Relaxed crystal structures

V5Cr (Cmmm), relaxed in revTPSS:
{"group": "Cmmm", "cell": {"a": 4.158, "b": 12.509, "c": 2.94}, "sites": [["V", "2a", 0, 0, 0], ["V", "4i", 0, 0.339, 0], ["V", "4j", 0, 0.1682, 0.5], ["Cr", "2c", 0.5, 0, 0.5]]}
